Relaxed point defects in Ag2SnBeS4 (I-4)

Each is one defect in a periodic cell, named by the atoms that it adds and removes. Nearby atoms may have rearranged, and its site needn't be the most stable one. Unless it was free, the lattice is the bulk crystal's, which may come from another functional.

One S vacancy (Ag12Be6S23Sn6, charge +2), loosely relaxed in r2SCAN+rVV10:
47
Lattice="-8.5681 2.856 -5.126 -2.856 8.5681 5.126 2.856 8.5681 -5.126" pbc="T T T"
Ag -5.828 8.35 -7.579
Be -2.593 10.976 -7.33
Ag -6.071 14.522 -7.321
S -4.233 10.105 -6.563
S -7.214 12.524 -6.557
S -7.48 6.881 -6.353
Sn -5.299 6.361 -5.624
Ag -8.499 14.267 -5.224
Ag -2.863 8.498 -5.078
Sn -5.654 11.43 -5.083
Sn -5.732 17.151 -5.121
S -1.144 9.816 -3.75
S -6.884 9.89 -3.705
S -4.4 12.969 -3.745
S -6.889 15.542 -3.729
S 1.221 7.142 -3.65
S -4.501 7.205 -3.568
Be 0.007 8.506 -2.581
Ag -8.579 11.43 -2.603
Be -5.619 14.235 -2.63
Ag -2.839 5.574 -2.502
Be -5.739 8.602 -2.542
Ag -2.801 11.342 -2.547
S -1.379 7.39 -1.466
S -6.994 13.108 -1.48
S -1.283 1.737 -1.401
S -4.492 3.981 -1.366
S -7.046 7.371 -1.42
S -10.117 9.816 -1.392
S -4.454 9.799 -1.384
S -1.277 13.081 -1.443
S -4.397 15.47 -1.412
Ag -0.448 16.888 -0.315
Ag -5.678 5.796 -0.014
Ag -0.057 5.933 0.048
Sn -2.869 8.613 -0.008
Ag -5.715 11.504 -0.027
Sn -2.844 14.226 -0.022
Sn -2.833 2.889 0.051
S -1.67 4.518 1.365
S -4.063 7.059 1.403
S -7.345 10.152 1.361
S -1.61 10.157 1.361
S -4.05 12.697 1.39
Be -2.84 11.397 2.479
Be -2.872 5.766 2.554
Ag -5.69 8.609 2.617

One S vacancy (Ag12Be6S23Sn6, charge -2), loosely relaxed in r2SCAN+rVV10:
47
Lattice="-8.5681 2.856 -5.126 -2.856 8.5681 5.126 2.856 8.5681 -5.126" pbc="T T T"
Ag -5.801 8.534 -7.81
Be -2.812 11.069 -7.536
S -7.31 6.965 -6.61
S -7.103 12.61 -6.645
S -4.217 10.05 -6.499
Sn -5.72 17.045 -5.196
Sn -5.699 11.383 -5.098
Ag -2.746 8.501 -4.956
Ag -2.805 14.1 -5.025
Ag -8.18 3.425 -4.932
Sn -6.165 5.523 -4.909
S -4.681 7.293 -3.888
S 1.261 7.378 -3.845
S -1.069 9.917 -3.772
S -6.932 15.526 -3.756
S -6.977 9.865 -3.734
S -4.569 12.929 -3.615
Ag -8.095 5.333 -2.831
Ag -3.007 5.7 -2.692
Be -5.713 8.543 -2.607
Be 0.015 8.571 -2.634
Ag -2.732 11.392 -2.632
Ag -8.574 11.432 -2.497
Be -5.814 14.257 -2.469
S -5.092 4.303 -2.021
S -6.952 7.313 -1.405
S -1.277 7.315 -1.443
S -4.422 9.761 -1.419
S -1.272 13.138 -1.376
S -4.406 15.477 -1.438
S -1.263 1.735 -1.337
S -7.184 13.176 -1.277
S -10.184 9.948 -1.142
Ag 0.044 11.322 -0.105
Ag -5.778 11.47 -0.072
Sn -2.871 3.356 -0.009
Sn -2.841 8.534 -0.047
Sn -2.848 14.313 0.011
Ag -0.154 5.54 0.076
S -1.657 10.125 1.341
S -3.987 6.952 1.393
S -7.377 10.029 1.366
S -4.084 12.734 1.365
S -1.409 4.409 1.918
Ag -5.587 8.617 2.645
Be -2.884 11.435 2.571
Be -2.723 5.794 2.693

One S vacancy (Ag12Be6S23Sn6, charge +1, atomic moments summing to 0.7 μB), loosely relaxed in r2SCAN+rVV10:
47
Lattice="-8.5681 2.856 -5.126 -2.856 8.5681 5.126 2.856 8.5681 -5.126" pbc="T T T"
Ag -5.931 8.433 -7.713
Be -2.593 10.981 -7.316
Ag -6.058 14.549 -7.311
S -4.221 10.093 -6.559
S -7.2 12.534 -6.566
S -7.442 6.795 -6.32
Sn -5.074 6.581 -5.782
Ag -8.512 14.249 -5.208
Ag -8.542 8.696 -5.129
Sn -5.645 11.409 -5.096
Sn 0.019 11.44 -5.066
Sn -5.744 17.135 -5.105
Ag -2.917 8.456 -4.956
S -4.384 12.982 -3.796
S 1.16 7.216 -3.706
S -1.179 9.833 -3.726
S -6.866 9.877 -3.706
S -6.894 15.529 -3.738
S -4.577 7.104 -3.445
Be -0.023 8.532 -2.558
Ag -8.578 11.433 -2.603
Be -5.642 14.161 -2.633
Ag -2.797 5.593 -2.522
Be -5.693 8.598 -2.537
Ag -2.836 11.372 -2.536
Ag -2.879 17.137 -2.521
S -6.985 13.054 -1.49
S -1.339 1.722 -1.432
S -4.465 3.973 -1.368
S -7.04 7.4 -1.404
S -1.336 7.392 -1.406
S -10.114 9.806 -1.401
S -4.456 9.817 -1.353
S -1.28 13.087 -1.425
S -4.434 15.451 -1.414
Ag -0.435 16.898 -0.362
Ag -5.648 5.804 -0.057
Sn -2.863 8.619 -0.001
Ag -5.727 11.527 -0.002
Sn -2.878 14.231 -0.023
S -1.678 4.517 1.361
S -4.063 7.059 1.402
S -7.364 10.154 1.365
S -1.625 10.158 1.382
S -4.038 12.691 1.404
Be -2.817 11.427 2.541
Be -2.877 5.762 2.554

One Ag vacancy (Ag11Be6S24Sn6, charge -1), loosely relaxed in r2SCAN+rVV10:
47
Lattice="-8.5681 2.856 -5.126 -2.856 8.5681 5.126 2.856 8.5681 -5.126" pbc="T T T"
Ag -5.711 8.561 -7.692
S -7.193 12.673 -6.67
S -7.262 6.903 -6.508
S -4.145 10.224 -6.548
Sn -5.74 11.463 -5.209
Ag -8.505 14.215 -5.184
Sn -5.751 5.678 -5.063
Ag -2.851 8.579 -5.126
Sn 0.047 11.457 -5.051
Ag -8.511 2.922 -5.039
Ag -8.613 8.515 -5.043
S -6.882 9.882 -3.766
S -4.525 12.979 -3.75
S -6.9 15.583 -3.759
S -4.509 7.276 -3.732
S 1.186 7.267 -3.728
S -1.186 9.847 -3.724
S -6.937 4.221 -3.59
Be -5.711 2.859 -2.6
Be -5.732 8.557 -2.563
Ag -8.565 11.396 -2.566
Ag -2.844 11.439 -2.584
Be -5.727 14.274 -2.593
Ag -2.892 5.696 -2.528
Be 0.019 8.576 -2.531
S -7.087 7.329 -1.566
S -1.295 1.668 -1.379
S -4.412 4.017 -1.359
S -1.289 7.357 -1.389
S -10.16 9.784 -1.383
S -4.412 9.77 -1.42
S -7.034 13.102 -1.406
S -1.293 13.087 -1.399
S -4.424 15.461 -1.411
Ag -5.781 5.78 -0.075
Sn -8.536 8.533 -0.082
Sn -2.859 8.569 -0.007
Ag -5.721 11.438 -0.001
Sn -2.858 14.273 -0.002
S -4.064 6.996 1.383
S -7.379 10.102 1.378
S -1.654 10.135 1.393
S -4.054 12.718 1.417
S -1.602 4.344 1.548
Be -2.842 5.699 2.526
Ag -5.707 8.578 2.574
Be -2.85 11.419 2.579

One Sn vacancy (Ag12Be6S24Sn5, charge -4), relaxed in r2SCAN+rVV10:
47
Lattice="-8.5681 2.856 -5.126 -2.856 8.5681 5.126 2.856 8.5681 -5.126" pbc="T T T"
Ag -5.712 11.405 -10.178
Be -2.838 11.304 -7.727
Ag -5.602 8.752 -7.471
Ag -5.801 14.076 -7.43
S -7.286 6.971 -6.555
S -4.201 10.524 -6.545
S -7.264 12.391 -6.454
Ag -3.139 8.748 -5.289
Sn -5.719 5.729 -5.172
Ag -8.415 14.143 -5.226
Sn -5.699 17.085 -5.157
Sn -0.043 11.438 -5.089
Ag -8.467 8.704 -4.92
Ag -2.925 14.092 -4.918
S -6.854 4.167 -3.752
S -6.655 9.873 -3.801
S -1.298 9.865 -3.777
S -4.73 12.937 -3.772
S -4.513 7.233 -3.726
S 1.135 7.282 -3.694
S -6.932 15.628 -3.702
Ag -8.361 11.303 -2.797
Ag -3.015 11.523 -2.76
Be -5.844 8.519 -2.615
Be -5.599 14.3 -2.635
Ag -2.836 5.73 -2.544
Be -0.03 8.71 -2.526
Be 0.014 14.248 -2.54
Ag -2.866 17.106 -2.545
S -7.033 13.155 -1.483
S -1.304 1.685 -1.38
S -4.374 4.055 -1.449
S -7.003 7.252 -1.373
S -1.307 7.363 -1.392
S -4.403 9.683 -1.425
S -10.11 9.777 -1.414
S -1.271 13.046 -1.376
S -4.476 15.553 -1.312
Ag -5.668 11.492 -0.166
Sn -2.851 8.568 0.01
Sn -2.833 14.321 -0.039
S -7.283 10.121 1.28
S -1.634 4.409 1.411
S -4.045 6.967 1.411
S -4.035 12.718 1.353
S -1.648 10.108 1.454
Be -2.843 11.443 2.559

One Sn vacancy (Ag12Be6S24Sn5, charge -3, atomic moments summing to 0.7 μB), relaxed in r2SCAN+rVV10:
47
Lattice="-8.5681 2.856 -5.126 -2.856 8.5681 5.126 2.856 8.5681 -5.126" pbc="T T T"
Ag -5.703 11.407 -10.187
Be -2.843 11.318 -7.739
Ag -5.808 14.15 -7.486
Ag -5.611 8.665 -7.447
S -4.232 10.476 -6.586
S -7.289 6.944 -6.538
S -7.272 12.475 -6.466
Ag -3.098 8.79 -5.282
Sn -5.703 5.722 -5.155
Ag -8.438 14.213 -5.2
Sn -0.03 11.427 -5.103
Ag -8.481 8.676 -4.93
Ag -2.968 14.07 -4.918
S -6.699 9.882 -3.797
S -4.773 12.915 -3.781
S -6.862 4.173 -3.741
S -4.497 7.254 -3.735
S 1.177 7.269 -3.673
S -1.278 9.862 -3.749
S -6.902 15.62 -3.696
Ag -8.397 11.313 -2.778
Ag -3.006 11.543 -2.802
Be -5.808 8.54 -2.624
Be -5.601 14.291 -2.598
Ag -2.856 17.099 -2.555
Ag -2.849 5.718 -2.544
Be -0.008 8.667 -2.517
Be 0.006 14.255 -2.549
S -4.385 9.717 -1.451
S -7.03 13.139 -1.471
S -1.298 1.668 -1.385
S -4.395 4.043 -1.432
S -6.974 7.268 -1.366
S -1.296 7.355 -1.391
S -10.115 9.769 -1.413
S -1.298 13.05 -1.395
S -4.461 15.553 -1.301
Ag -5.665 11.479 -0.147
Sn -8.543 8.531 -0.036
Sn -2.851 8.571 -0.004
Sn -2.834 14.318 -0.006
S -7.284 10.125 1.295
S -1.64 4.405 1.409
S -4.051 6.964 1.383
S -1.645 10.107 1.44
S -4.038 12.713 1.369
Be -2.842 11.429 2.555

One interstitial S atom (Ag12Be6S25Sn6, charge -2), loosely relaxed in r2SCAN+rVV10:
49
Lattice="-8.5681 2.856 -5.126 -2.856 8.5681 5.126 2.856 8.5681 -5.126" pbc="T T T"
Ag -5.697 8.977 -7.873
S -7.034 7.216 -6.562
S -7.177 12.524 -6.643
S -4.098 10.305 -6.459
Ag -8.144 14.506 -5.532
Sn -0.154 10.889 -5.337
Ag -3.122 14.153 -5.167
Sn -5.735 5.826 -5.07
Sn -5.789 11.356 -5.095
Ag -8.459 19.681 -4.998
Ag -2.856 8.691 -4.896
S -7.016 4.248 -3.751
S 0.981 7.489 -3.771
S -6.981 9.764 -3.755
S -4.739 13.022 -3.672
S -6.973 15.737 -3.721
S -4.482 7.233 -3.578
S -1.465 10.014 -3.329
Ag -2.9 16.143 -2.764
Ag -8.673 11.461 -2.749
Be -5.76 3.028 -2.575
Ag -8.595 5.852 -2.56
Be -5.728 8.577 -2.531
Be -5.918 14.32 -2.532
Be -0.264 8.654 -2.41
Ag -3.09 11.654 -2.381
Ag -2.69 5.617 -2.246
S -10.157 9.719 -1.604
S -4.5 4.1 -1.383
S -7.05 7.426 -1.356
S -7.164 13.096 -1.397
S -1.337 13.186 -1.404
S -4.543 9.808 -1.341
S -4.662 15.47 -1.279
S -1.381 7.479 -1.168
Ag -0.264 5.529 -0.019
Sn -8.613 8.7 -0.042
Ag -5.726 11.604 0.033
Sn -2.899 14.36 -0.001
Sn -3.001 8.804 0.27
S -3.906 6.636 1.001
S -1.284 10.395 1.02
S -1.815 4.115 1.303
S -7.508 10.25 1.375
S -3.899 12.765 1.466
S -4.543 9.755 2.211
Be -2.829 5.55 2.374
Be -2.307 11.608 2.393
S -3.186 10.266 3.645

One interstitial S atom (Ag12Be6S25Sn6, charge -1, atomic moments summing to 0.7 μB), loosely relaxed in r2SCAN+rVV10:
49
Lattice="-8.5681 2.856 -5.126 -2.856 8.5681 5.126 2.856 8.5681 -5.126" pbc="T T T"
Ag -5.675 8.885 -7.852
S -7.219 12.577 -6.601
S -7.091 7.195 -6.526
S -4.116 10.31 -6.488
Ag -8.349 14.413 -5.381
Sn -0.059 11.213 -5.259
Ag -3.09 14.154 -5.188
Sn -5.724 5.82 -5.079
Sn -5.777 11.378 -5.107
Ag -2.905 8.659 -4.988
Ag -8.443 19.757 -5.018
S 1.05 7.422 -3.768
S -6.994 4.249 -3.748
S -6.957 9.789 -3.747
S -4.678 12.991 -3.679
S -6.981 15.66 -3.72
S -4.483 7.253 -3.6
S -1.35 9.951 -3.543
Ag -2.904 16.104 -2.793
Be -5.766 2.972 -2.607
Ag -8.603 11.408 -2.645
Ag -8.55 5.788 -2.489
Be -5.715 8.589 -2.536
Be -0.167 8.635 -2.478
Ag -2.99 11.526 -2.487
Be -5.874 14.283 -2.542
Ag -2.682 5.715 -2.337
S -10.189 9.728 -1.565
S -4.463 4.124 -1.468
S -0.593 1.76 -1.402
S -7.035 7.443 -1.351
S -4.493 9.828 -1.367
S -7.129 13.096 -1.381
S -1.341 13.132 -1.435
S -4.637 15.44 -1.291
S -1.396 7.564 -1.228
Ag -0.223 5.693 -0.051
Sn -8.659 8.644 -0.034
Ag -5.741 11.546 0.028
Sn -2.88 14.335 -0.013
Sn -3.017 8.797 0.283
S -3.879 6.634 1.002
S -1.367 10.322 1.25
S -7.555 10.216 1.331
S -1.681 4.223 1.367
S -3.927 12.779 1.447
S -4.696 9.766 2.197
Be -2.839 5.581 2.43
Be -2.441 11.64 2.473

One interstitial Ag atom (Ag13Be6S24Sn6, charge +1), relaxed in r2SCAN+rVV10:
49
Lattice="-8.5681 2.856 -5.126 -2.856 8.5681 5.126 2.856 8.5681 -5.126" pbc="T T T"
Ag -5.654 8.668 -7.742
Ag -5.698 14.339 -7.573
S -4.157 10.321 -6.553
S -7.19 7.047 -6.533
S -7.278 12.672 -6.518
Ag -2.932 14.107 -5.211
Sn -5.757 17.076 -5.185
Sn -5.712 5.787 -5.112
Ag -2.929 8.751 -5.065
Sn -5.747 11.444 -5.123
Ag -8.419 19.894 -5.028
S -6.944 4.279 -3.691
S -4.482 7.309 -3.7
S 1.203 7.328 -3.745
S -6.91 9.862 -3.729
S -1.167 9.912 -3.743
S -4.562 12.986 -3.682
S -6.927 15.583 -3.723
Ag -3.007 15.823 -2.914
Be -5.764 2.959 -2.583
Be -5.691 8.605 -2.575
Be 0.029 8.627 -2.585
Ag -8.601 11.395 -2.609
Ag -2.838 11.44 -2.586
Ag -2.805 5.795 -2.541
Be -5.799 14.251 -2.536
S -4.334 4.054 -1.468
S -6.941 7.4 -1.368
S -1.251 7.459 -1.429
S -10.136 9.755 -1.447
S -4.427 9.837 -1.405
S -7.113 13.08 -1.429
S -1.331 13.141 -1.441
S -1.052 1.751 -1.223
S -4.619 15.445 -1.235
Sn -2.788 8.706 -0.058
Ag -5.632 11.602 -0.062
Sn -2.806 2.91 0.035
Ag -0.042 5.755 -0.004
Ag -0.033 11.496 -0.025
Sn -2.856 14.311 0.037
S -3.841 6.872 1.108
S -7.58 10.313 1.162
S -1.625 10.191 1.432
S -1.59 4.413 1.45
S -4.012 12.752 1.464
Ag -5.571 9.925 2.286
Be -2.815 5.701 2.535
Be -2.752 11.524 2.616

One interstitial Be atom (Ag12Be7S24Sn6, charge +2), loosely relaxed in r2SCAN+rVV10:
49
Lattice="-8.5681 2.856 -5.126 -2.856 8.5681 5.126 2.856 8.5681 -5.126" pbc="T T T"
Ag -5.723 8.573 -7.799
Be -2.928 11.393 -7.752
Ag -5.697 14.244 -7.693
S -7.246 6.914 -6.555
S -4.161 10.212 -6.584
S -7.271 12.624 -6.542
Sn -5.685 5.682 -5.195
Sn -5.708 11.408 -5.16
Ag -8.513 8.503 -5.087
Ag -2.884 8.613 -5.134
Ag -8.545 14.246 -5.083
Sn -0.029 11.387 -4.881
Ag -8.387 19.587 -4.845
S -6.921 4.148 -3.78
S -4.502 7.231 -3.779
S -4.469 12.994 -3.817
S -6.872 15.604 -3.772
S 1.087 7.258 -3.709
S -6.871 9.849 -3.749
S -1.299 9.827 -3.626
Be -2.789 2.935 -2.7
Be -5.699 14.259 -2.662
Ag -2.808 5.88 -2.552
Be -5.677 8.544 -2.63
Ag -8.525 11.433 -2.638
Ag -2.887 16.963 -2.608
Be -0.042 8.571 -2.499
Ag -2.926 11.498 -2.492
Be 0 14.27 -2.521
S -1.51 1.765 -1.522
S -4.25 3.931 -1.523
S -6.942 7.313 -1.486
S -10.044 9.763 -1.464
S -6.979 13.067 -1.481
S -4.403 9.723 -1.427
S -1.294 13.079 -1.354
S -4.509 15.48 -1.421
S -1.248 7.356 -1.309
Sn -8.496 8.495 -0.107
Ag -5.711 11.404 -0.087
Sn -2.906 14.328 -0.087
Ag -5.637 5.731 -0.023
Sn -2.85 8.568 0.012
S -4.023 6.969 1.4
S -7.345 10.132 1.382
S -1.665 10.117 1.421
S -4.064 12.684 1.411
S -1.635 4.431 1.458
Be -2.787 11.428 2.564

One interstitial Sn atom (Ag12Be6S24Sn7, charge +4), loosely relaxed in r2SCAN+rVV10:
49
Lattice="-8.5681 2.856 -5.126 -2.856 8.5681 5.126 2.856 8.5681 -5.126" pbc="T T T"
Ag -5.682 8.522 -7.687
Ag -5.773 14.297 -7.64
S -7.457 7.039 -6.648
S -4.202 10.252 -6.595
S -7.292 12.588 -6.556
Sn -6.113 5.719 -5.21
Sn -5.731 17.073 -5.163
Ag -8.534 8.732 -5.085
Ag -2.873 8.792 -5.113
Sn -5.694 11.47 -5.149
Ag -8.503 14.175 -5.055
Sn -2.809 5.75 -4.375
S -4.767 7.403 -4.009
S -7.025 4.128 -3.712
S 1.279 7.256 -3.72
S -6.869 9.912 -3.68
S -1.167 9.854 -3.725
S -4.494 13.003 -3.704
S -6.917 15.556 -3.698
Ag -8.554 11.437 -2.716
Be -5.769 2.83 -2.639
Be 0.026 8.553 -2.64
Ag -2.802 11.488 -2.638
Be -5.706 14.28 -2.612
Be -5.755 8.611 -2.481
Ag -3.047 5.817 -1.661
S -1.051 12.971 -1.55
S -1.321 1.616 -1.484
S -10.062 9.788 -1.46
S -4.322 9.773 -1.519
S -4.469 3.953 -1.38
S -6.982 7.327 -1.416
S -1.313 7.431 -1.393
S -4.373 15.398 -1.273
S -7.006 13.18 -1.183
Sn -2.44 14.246 -0.144
Sn -2.793 2.794 0
Ag -5.681 5.712 -0.013
Ag -5.837 11.05 -0.045
Sn -2.879 8.657 0.05
S -3.867 12.522 0.956
S -1.561 4.414 1.299
S -4.022 6.99 1.397
S -7.428 10.023 1.463
S -1.649 10.178 1.469
Be -2.714 5.706 2.468
Ag -5.71 8.514 2.503
Be -2.929 11.422 2.556
Ag -2.853 8.536 5.047

One interstitial Sn atom (Ag12Be6S24Sn7, charge +2), relaxed in r2SCAN+rVV10:
49
Lattice="-8.5681 2.856 -5.126 -2.856 8.5681 5.126 2.856 8.5681 -5.126" pbc="T T T"
Ag -5.762 10.248 -8.05
Ag -5.762 14.317 -7.655
Be -2.832 11.412 -7.603
S -7.242 12.534 -6.602
S -4.074 10.186 -6.394
S -7.331 6.708 -6.341
Ag -2.739 8.425 -5.058
Sn -0.027 11.41 -5.13
Ag -2.839 14.231 -5.114
Sn -5.593 5.606 -4.995
Sn -5.755 11.371 -5.043
S 0.835 7.672 -4.205
S -6.749 15.306 -3.87
S -4.496 7.281 -3.695
S -6.956 9.82 -3.664
S -1.345 9.99 -3.691
S -4.504 12.935 -3.736
S -6.902 4.142 -3.606
Sn -9.087 16.178 -3.364
Ag -2.829 5.712 -2.57
Be -0.166 8.639 -2.627
Be -0.02 14.193 -2.616
Ag -2.93 17.036 -2.65
Be -5.732 8.531 -2.531
Ag -8.666 11.303 -2.452
Ag -3.013 11.397 -2.482
Be -5.704 14.091 -2.508
S -1.416 1.601 -1.48
S -1.333 13 -1.48
S -4.491 15.395 -1.477
S -4.38 4.07 -1.421
S -6.997 7.313 -1.392
S -1.282 7.356 -1.429
S -7.04 12.948 -1.379
S -10.213 9.639 -1.331
S -4.455 9.705 -1.341
Ag -11.165 11.675 -0.249
Ag -0.087 11.205 -0.126
Sn -2.928 14.216 -0.111
Ag 0.003 5.736 -0.005
Sn -2.868 8.489 -0.01
Sn -8.507 8.565 -0.028
Ag -5.689 11.369 0.101
S -1.642 4.39 1.362
S -4.052 6.955 1.414
S -1.674 10.048 1.439
S -7.412 10.101 1.446
S -4.023 12.708 1.427
Be -2.93 11.308 2.578

One interstitial Sn atom (Ag12Be6S24Sn7, charge +3, atomic moments summing to 0.8 μB), loosely relaxed in r2SCAN+rVV10:
49
Lattice="-8.5681 2.856 -5.126 -2.856 8.5681 5.126 2.856 8.5681 -5.126" pbc="T T T"
Be -2.905 11.398 -7.754
Ag -5.667 8.542 -7.705
Ag -5.764 14.291 -7.647
S -7.439 7.036 -6.664
S -4.194 10.248 -6.578
S -7.289 12.583 -6.569
Sn -6.083 5.767 -5.192
Ag -2.863 8.697 -5.153
Ag -8.515 8.715 -5.104
Sn -5.712 11.456 -5.144
Ag -8.516 14.235 -5.136
Sn -5.725 17.082 -5.143
Sn -2.798 5.684 -4.29
S -4.786 7.454 -3.983
S -1.17 9.825 -3.753
S -6.994 4.137 -3.722
S 1.262 7.244 -3.733
S -6.911 9.945 -3.667
S -4.508 12.995 -3.722
S -6.916 15.548 -3.712
Ag -2.828 11.429 -2.672
Be 0.016 8.542 -2.637
Ag -8.549 11.436 -2.557
Be -5.708 14.271 -2.612
Ag -2.862 17.078 -2.59
Be -5.779 8.615 -2.513
Ag -3.046 5.801 -1.567
S -1.093 12.978 -1.613
S -1.3 1.625 -1.5
S -4.365 9.775 -1.486
S -7 7.343 -1.415
S -1.315 7.445 -1.378
S -10.091 9.76 -1.425
S -4.494 3.938 -1.325
S -4.373 15.38 -1.302
S -7.039 13.206 -1.243
Sn -2.465 14.233 -0.16
Ag -5.882 11.179 -0.082
Sn -2.784 2.778 -0.008
Ag -5.687 5.767 0.023
Sn -2.862 8.687 0.055
S -3.786 12.443 0.915
S -1.56 4.407 1.286
S -3.999 7.019 1.4
S -7.409 10.044 1.457
S -1.572 10.15 1.468
Be -2.714 5.701 2.455
Be -2.874 11.408 2.516
Ag -2.861 8.558 5.064

One interstitial Sn atom (Ag12Be6S24Sn7, charge +1, atomic moments summing to 0.7 μB), loosely relaxed in r2SCAN+rVV10:
49
Lattice="-8.5681 2.856 -5.126 -2.856 8.5681 5.126 2.856 8.5681 -5.126" pbc="T T T"
Ag -5.746 10.327 -7.973
Ag -5.758 14.277 -7.667
Be -2.805 11.44 -7.597
S -7.284 12.608 -6.528
S -7.413 6.686 -6.41
S -4.018 10.287 -6.312
Ag -8.522 8.626 -5.205
Sn -5.64 5.644 -5.066
Ag -2.704 8.406 -5.128
Sn -0.02 11.394 -5.145
Ag -2.847 14.244 -5.119
Sn -5.672 17.068 -5.116
Sn -5.756 11.433 -5.019
S 0.864 7.75 -4.168
S -6.741 15.26 -3.86
S -4.525 7.307 -3.764
S -6.97 9.852 -3.681
S -1.356 9.992 -3.71
S -4.48 12.953 -3.699
S -6.878 4.139 -3.638
Sn -9.023 16.317 -3.239
Be 0.013 14.148 -2.665
Ag -2.836 5.781 -2.611
Be -5.75 8.534 -2.571
Be -0.125 8.696 -2.627
Ag -2.955 16.939 -2.567
Ag -8.706 11.333 -2.457
Ag -3.034 11.365 -2.482
Be -5.654 14.117 -2.46
S -1.305 12.956 -1.614
S -1.429 1.542 -1.473
S -1.275 7.393 -1.461
S -4.352 4.1 -1.431
S -6.998 7.313 -1.417
S -4.478 9.687 -1.361
S -7.058 12.964 -1.401
S -10.188 9.597 -1.349
S -4.379 15.267 -1.338
Ag -11.169 11.605 -0.241
Ag -0.16 11.314 -0.096
Sn -2.874 8.489 -0.022
Ag -5.793 11.303 0.065
Sn -2.731 14.092 0.07
S -1.583 4.385 1.294
S -4.031 6.944 1.4
S -1.72 10.061 1.42
S -4.175 12.631 1.422
S -7.427 10.036 1.494
Be -3.042 11.295 2.525

S in place of one Ag atom (Ag11Be6S25Sn6, charge +1), relaxed in r2SCAN+rVV10:
48
Lattice="-8.5681 2.856 -5.126 -2.856 8.5681 5.126 2.856 8.5681 -5.126" pbc="T T T"
S -6.033 13.693 -7.955
Ag -5.714 8.508 -7.692
Be -2.812 11.363 -7.572
S -7.192 12.566 -6.673
S -7.296 6.925 -6.462
S -4.155 10.168 -6.504
Sn -5.745 5.748 -5.05
Ag -2.854 8.5 -5.081
Ag -8.511 14.278 -5.148
Ag -8.607 8.55 -5.022
Sn -5.56 11.429 -5.03
S -6.896 15.586 -3.758
S -6.929 3.987 -3.704
S 1.19 7.212 -3.725
S -6.897 9.928 -3.741
S -1.199 9.87 -3.743
S -4.48 13.087 -3.714
S -4.519 7.271 -3.646
Be -0.062 8.494 -2.689
Ag -8.551 11.469 -2.552
Ag -2.824 11.491 -2.588
Ag -2.839 5.715 -2.498
Be -5.695 8.648 -2.524
Be -5.747 14.318 -2.532
S -7.014 7.45 -1.504
S -1.281 1.674 -1.426
S -1.24 7.403 -1.356
S -10.105 9.8 -1.424
S -4.367 9.845 -1.424
S -1.278 13.103 -1.404
S -4.403 15.492 -1.412
S -4.424 4.054 -1.337
S -7.041 13.119 -1.337
Ag -5.738 5.846 -0.082
Sn -8.54 8.572 -0.051
Ag -0.088 17.06 -0.079
Sn -2.811 2.862 0.016
Sn -2.849 8.618 -0.005
Ag -5.693 11.441 0.022
Sn -2.88 14.246 -0.014
S -4.054 7.05 1.378
S -7.394 10.164 1.39
S -1.611 10.169 1.374
S -4.052 12.726 1.439
S -1.692 4.447 1.495
Ag -5.725 8.614 2.535
Be -2.887 5.785 2.586
Be -2.828 11.436 2.562

S in place of one Be atom (Ag12Be5S25Sn6, charge +2), loosely relaxed in r2SCAN+rVV10:
48
Lattice="-8.5681 2.856 -5.126 -2.856 8.5681 5.126 2.856 8.5681 -5.126" pbc="T T T"
Ag -5.738 14.336 -7.63
Ag -5.618 8.76 -7.545
S -7.162 6.922 -6.603
S -7.264 12.642 -6.506
S -4.008 10.265 -6.353
Sn -5.816 11.281 -5.178
Sn -5.803 5.704 -5.06
Ag -2.75 8.387 -5.081
Ag -2.999 14.2 -5.012
S -7.147 15.799 -3.88
S -6.968 4.156 -3.666
S -4.496 7.219 -3.732
S 1.293 7.307 -3.658
S -6.95 9.759 -3.725
S -1.158 9.845 -3.738
S -4.61 12.846 -3.529
Ag -8.71 11.308 -2.829
Be -5.711 8.505 -2.558
Be 0.031 8.576 -2.568
Be -5.719 2.926 -2.51
Ag -2.824 5.674 -2.546
Ag -2.724 11.335 -2.439
S -5.917 13.961 -2.377
S -4.398 9.744 -1.46
S -10.218 9.841 -1.475
S -1.332 13.138 -1.501
S -4.107 15.744 -1.457
S -1.231 1.772 -1.4
S -1.253 7.353 -1.438
S -4.444 4.127 -1.347
S -7.014 7.378 -1.337
S -7.134 12.641 -1.304
Ag -0.016 5.616 -0.065
Sn -2.825 8.534 -0.059
Sn -8.632 8.666 -0.087
Ag -0.056 11.482 -0.09
Ag -0.025 0.054 -0.006
Sn -2.854 2.887 -0.003
Sn -2.755 14.388 -0.004
Ag -5.573 11.214 0.211
S -4.082 7.015 1.313
S -1.667 10.163 1.325
S -4.002 12.794 1.342
S -1.657 4.427 1.409
S -7.449 10.159 1.425
Ag -5.527 8.81 2.39
Be -2.879 5.748 2.48
Be -2.825 11.488 2.51

S in place of one Be atom (Ag12Be5S25Sn6, charge -2), loosely relaxed in r2SCAN+rVV10:
48
Lattice="-8.5681 2.856 -5.126 -2.856 8.5681 5.126 2.856 8.5681 -5.126" pbc="T T T"
Ag -5.717 11.456 -10.165
Ag -5.737 8.43 -7.724
Be -2.96 11.372 -7.601
Ag -5.868 14.407 -7.465
S -4.248 10.12 -6.507
S -7.329 12.599 -6.458
S -7.344 6.911 -6.44
Ag -2.909 8.419 -5.176
Sn -0.01 11.407 -5.135
Ag -8.508 14.44 -5.117
Sn -5.878 17.219 -5.06
Sn -5.884 5.648 -4.965
Sn -5.728 11.416 -5.043
S -3.527 12.719 -4.329
S -1.121 9.715 -3.82
S -7.047 9.801 -3.769
S -4.642 7.292 -3.665
S -6.871 15.623 -3.689
S 1.246 7.227 -3.635
S -7.087 4.18 -3.46
S -5.343 12.893 -3.208
Ag -2.87 5.785 -2.617
Be 0.059 8.546 -2.557
Be -5.816 8.649 -2.571
Ag -2.549 11.264 -2.454
Ag -8.513 11.489 -2.498
Ag -2.982 17.191 -2.379
S -4.34 4.01 -1.493
S -4.43 15.404 -1.452
S -1.265 1.671 -1.398
S -1.341 7.433 -1.42
S -7.115 7.532 -1.372
S -10.176 9.878 -1.447
S -4.442 9.877 -1.43
S -1.301 13.189 -1.391
S -7.188 13.125 -1.177
Ag -5.405 6.149 -0.264
Ag -0.154 5.7 -0.026
Sn -2.836 8.727 -0.026
Sn -2.887 14.385 -0.01
Ag -5.755 11.471 0.079
S -1.76 4.437 1.429
S -4.014 7.223 1.441
S -7.453 10.172 1.44
S -1.607 10.234 1.393
S -4.028 12.766 1.404
Be -2.909 5.811 2.555
Be -2.849 11.47 2.564
